Relaxed surfaces of CaCoSi2 (Pbcm)

Miller indices refer to the conventional cell with roughly a = 4.4 Å, b = 15.4 Å, c = 3.9 Å. A slab's termination, or an adsorbate's site, needn't be the most stable one. Unless it was free, the lattice is the bulk crystal's, which may come from another functional.

A (010) slab (8 Ca, 8 Co and 16 Si atoms), relaxed in r2SCAN:
32
Lattice="5.8586 0 0 0.6337 5.8242 0 0 0 28.949" pbc="T T F"
Ca 4.115 2.38 7.896
Si 1.04 3.25 8.055
Si 5.287 5.053 8.054
Ca 1.619 0.138 8.232
Co 4.815 0.438 9.968
Co 2.261 3.285 9.968
Si 0.542 1.835 10.49
Si 6.235 4.281 10.529
Si 3.821 4.71 10.491
Si 2.952 1.336 10.729
Co 4.572 2.79 11.406
Co 1.966 5.706 11.421
Ca 1.762 2.939 12.931
Ca 5.05 5.801 12.924
Si 4.667 2.873 13.719
Si 2.063 5.796 13.718
Si 5.984 1.426 15.211
Si 3.359 4.33 15.21
Ca 3.111 1.435 15.998
Ca 6.312 4.394 16.005
Co 5.884 1.339 17.508
Co 3.266 4.245 17.523
Si 1.646 2.792 18.2
Si 1.882 0.342 18.439
Si 5.094 3.291 18.438
Si 4.929 5.737 18.4
Co 3.509 1.894 18.961
Co 0.955 4.741 18.961
Ca 0.311 1.596 20.697
Si 3.342 0.684 20.874
Si 5.594 4.711 20.875
Ca 2.809 3.835 21.033

A (100) slab (12 Ca, 12 Co and 24 Si atoms), relaxed in r2SCAN:
48
Lattice="3.9122 0 0 0 15.3974 0 0 0 26.585" pbc="T T F"
Si 0.978 8.176 7.633
Si 2.934 14.92 7.633
Ca 0.978 1.907 7.652
Ca 2.934 5.792 7.652
Si 2.934 10.832 8.002
Si 0.978 12.264 8.002
Co 2.934 8.624 8.39
Co 0.978 14.472 8.39
Co 2.934 0.758 9.647
Si 2.934 3.105 9.576
Si 0.978 4.594 9.576
Co 0.978 6.941 9.647
Ca 0.978 10.059 10.258
Ca 2.934 13.037 10.258
Si 2.934 7.797 10.397
Si 0.978 15.299 10.397
Si 2.934 0.071 11.883
Ca 0.978 2.334 11.917
Ca 2.934 5.364 11.917
Si 0.978 7.628 11.883
Si 2.934 10.817 12.528
Si 0.978 12.279 12.528
Co 2.934 8.521 12.601
Co 0.978 14.575 12.601
Co 2.934 0.822 13.984
Co 0.978 6.877 13.984
Si 2.934 3.118 14.057
Si 0.978 4.581 14.057
Si 2.934 7.77 14.702
Ca 0.978 10.033 14.668
Ca 2.934 13.063 14.668
Si 0.978 15.326 14.702
Si 2.934 0.099 16.188
Si 0.978 7.6 16.188
Ca 0.978 2.36 16.327
Ca 2.934 5.339 16.327
Co 2.934 8.457 16.938
Co 0.978 14.639 16.938
Si 2.934 10.804 17.009
Si 0.978 12.292 17.009
Co 2.934 0.925 18.195
Co 0.978 6.774 18.195
Si 2.934 3.133 18.583
Si 0.978 4.566 18.583
Ca 0.978 9.606 18.933
Ca 2.934 13.49 18.933
Si 0.978 0.477 18.952
Si 2.934 7.222 18.952

A (110) slab (12 Ca, 12 Co and 24 Si atoms), relaxed in r2SCAN:
48
Lattice="3.9122 0 0 0 16.0031 0 0 0 27.1079" pbc="T T F"
Ca 0.978 3.91 7.708
Ca 0.978 12.382 7.942
Si 2.934 1.609 8.206
Co 0.978 9.1 8.463
Si 2.934 10.221 8.48
Si 0.978 6.836 8.786
Co 0.978 1.364 9.074
Si 2.934 5.492 9.259
Si 0.978 15.163 9.291
Si 2.934 13.776 9.749
Co 2.934 3.26 9.861
Si 0.978 10.505 10.145
Co 2.934 11.601 10.525
Si 0.978 2.682 10.806
Ca 2.934 8.354 10.76
Ca 2.934 0.462 11.264
Ca 0.978 5.429 11.696
Ca 0.978 13.547 12.039
Si 2.934 3.234 12.189
Co 0.978 10.384 12.379
Si 2.934 11.432 12.78
Co 0.978 2.574 13.119
Si 0.978 8.217 13.093
Si 2.934 6.808 13.486
Si 0.978 0.323 13.621
Co 2.934 4.556 13.989
Si 2.934 14.916 14.015
Si 0.978 11.701 14.328
Co 2.934 12.75 14.729
Si 0.978 3.897 14.919
Ca 2.934 9.586 15.069
Ca 2.934 1.701 15.412
Ca 0.978 6.668 15.844
Si 2.934 4.448 16.302
Ca 0.978 14.779 16.348
Co 0.978 11.533 16.583
Si 2.934 12.628 16.963
Co 0.978 3.87 17.247
Si 0.978 9.357 17.359
Si 0.978 1.638 17.849
Si 2.934 7.97 17.817
Co 2.934 5.766 18.034
Si 2.934 0.294 18.321
Si 0.978 12.913 18.628
Co 2.934 14.034 18.645
Si 0.978 5.521 18.902
Ca 2.934 10.752 19.166
Ca 2.934 3.221 19.4

A (120) slab (12 Ca, 12 Co and 24 Si atoms), relaxed in r2SCAN with the first 18 atoms held:
48
Lattice="3.9122 0 0 0 17.6961 0 0 0 27.7169" pbc="T T F"
Co 2.934 5.353 11.561
Si 0.978 1.167 12.136
Co 0.978 12.791 12.36
Si 2.934 13.912 12.544
Si 0.978 4.934 12.618
Ca 0.978 7.838 12.897
Si 2.934 17.585 12.86
Ca 2.934 2.909 13.586
Si 0.978 10.858 13.623
Si 2.934 5.812 13.865
Si 0.978 14.531 13.939
Co 2.934 15.652 14.123
Si 2.934 9.58 14.347
Co 0.978 5.394 14.922
Ca 0.978 0.237 15.099
Ca 2.934 12.659 15.178
Co 2.934 7.502 15.356
Si 0.978 3.316 15.93
Ca 0.978 13.705 7.595
Si 0.978 16.594 8.295
Si 2.934 11.73 8.641
Co 0.978 10.654 8.849
Si 2.934 15.428 9.113
Ca 0.978 5.546 9.283
Ca 2.934 0.779 9.66
Si 0.978 8.57 9.731
Si 0.978 12.395 10.172
Si 2.934 3.558 10.25
Co 2.934 13.509 10.328
Si 2.934 7.391 10.51
Co 0.978 3.242 11.213
Ca 2.934 10.479 11.324
Ca 0.978 15.803 11.313
Co 0.978 14.901 16.175
Si 2.934 16.036 16.306
Si 0.978 7.051 16.443
Ca 0.978 9.995 16.627
Si 2.934 2.121 16.692
Ca 2.934 5.032 17.453
Si 0.978 12.985 17.467
Co 2.934 0.072 17.634
Si 2.934 7.94 17.629
Si 0.978 16.712 17.815
Si 2.934 11.747 18.233
Co 0.978 7.854 18.58
Ca 2.934 14.746 18.906
Co 2.934 9.689 18.985
Si 0.978 9.772 19.803

A (010) slab with N added as an adsorbate (8 Ca, 8 Co, 1 N and 16 Si atoms), relaxed in RPBE with the first 22 atoms held:
33
Lattice="5.9366 0 0 0.6649 5.8992 0 0 0 29.1969" pbc="T T F"
Ca 3.722 2.005 6.672
Si 0.906 1.133 6.808
Si 3.203 5.207 6.81
Ca 6.278 4.289 7.013
Co 5.619 1.101 8.761
Co 3.041 3.988 8.759
Si 1.427 2.569 9.288
Si 4.694 5.557 9.291
Si 1.582 0.09 9.359
Si 4.924 3.076 9.555
Co 3.273 1.601 10.239
Co 0.633 4.545 10.264
Ca 0.2 1.464 11.781
Ca 3.456 4.457 11.788
Si 3.188 1.523 12.591
Si 0.542 4.466 12.593
Si 4.497 0.04 14.097
Si 1.869 2.999 14.099
Ca 1.476 0.036 14.909
Ca 4.815 2.937 14.902
Co 4.585 0.121 16.426
Co 1.956 3.075 16.451
Si 3.608 4.551 17.141
Si 0.276 1.575 17.17
Si 2.709 1.122 17.426
Si 6.034 4.043 17.421
Co 4.325 2.561 17.914
Co 1.709 5.487 17.912
Ca 4.712 0.233 19.805
Si 1.719 0.659 19.832
Si 5.464 3.114 19.833
Ca 2.482 3.546 20.139
N 0.699 1.954 20.419

A (010) slab with N added as an adsorbate (8 Ca, 8 Co, 1 N and 16 Si atoms), relaxed in RPBE with the first 22 atoms held:
33
Lattice="5.9366 0 0 0.6649 5.8992 0 0 0 29.1969" pbc="T T F"
Ca 3.722 2.005 6.672
Si 0.906 1.133 6.808
Si 3.203 5.207 6.81
Ca 6.278 4.289 7.013
Co 5.619 1.101 8.761
Co 3.041 3.988 8.759
Si 1.427 2.569 9.288
Si 4.694 5.557 9.291
Si 1.582 0.09 9.359
Si 4.924 3.076 9.555
Co 3.273 1.601 10.239
Co 0.633 4.545 10.264
Ca 0.2 1.464 11.781
Ca 3.456 4.457 11.788
Si 3.188 1.523 12.591
Si 0.542 4.466 12.593
Si 4.497 0.04 14.097
Si 1.869 2.999 14.099
Ca 1.476 0.036 14.909
Ca 4.815 2.937 14.902
Co 4.585 0.121 16.426
Co 1.956 3.075 16.451
Si 3.582 4.529 17.143
Si 0.302 1.599 17.168
Si 2.735 1.089 17.428
Si 6.005 4.072 17.424
Co 4.34 2.541 17.915
Co 1.69 5.505 17.912
Si 2.166 0.162 19.831
Ca 2.075 3.183 19.803
Si 5.027 3.607 19.835
Ca 5.119 0.598 20.149
N 4.002 4.9 20.419

A (010) slab (8 Ca, 8 Co and 16 Si atoms), relaxed in RPBE with the first 22 atoms held:
32
Lattice="5.9366 0 0 0.6649 5.8992 0 0 0 29.1969" pbc="T T F"
Ca 3.722 2.005 6.672
Si 0.906 1.133 6.808
Si 3.203 5.207 6.81
Ca 6.278 4.289 7.013
Co 5.619 1.101 8.761
Co 3.041 3.988 8.759
Si 1.427 2.569 9.288
Si 4.694 5.557 9.291
Si 1.582 0.09 9.359
Si 4.924 3.076 9.555
Co 3.273 1.601 10.239
Co 0.633 4.545 10.264
Ca 0.2 1.464 11.781
Ca 3.456 4.457 11.788
Si 3.188 1.523 12.591
Si 0.542 4.466 12.593
Si 4.497 0.04 14.097
Si 1.869 2.999 14.099
Ca 1.476 0.036 14.909
Ca 4.815 2.937 14.902
Co 4.585 0.121 16.426
Co 1.956 3.075 16.451
Si 3.607 4.55 17.135
Si 0.267 1.566 17.336
Si 2.71 1.131 17.401
Si 6.045 4.043 17.397
Co 4.302 2.575 17.926
Co 1.722 5.461 17.925
Ca 4.961 5.759 19.68
Si 1.218 0.776 19.88
Si 5.525 2.6 19.881
Ca 2.403 3.474 20.008
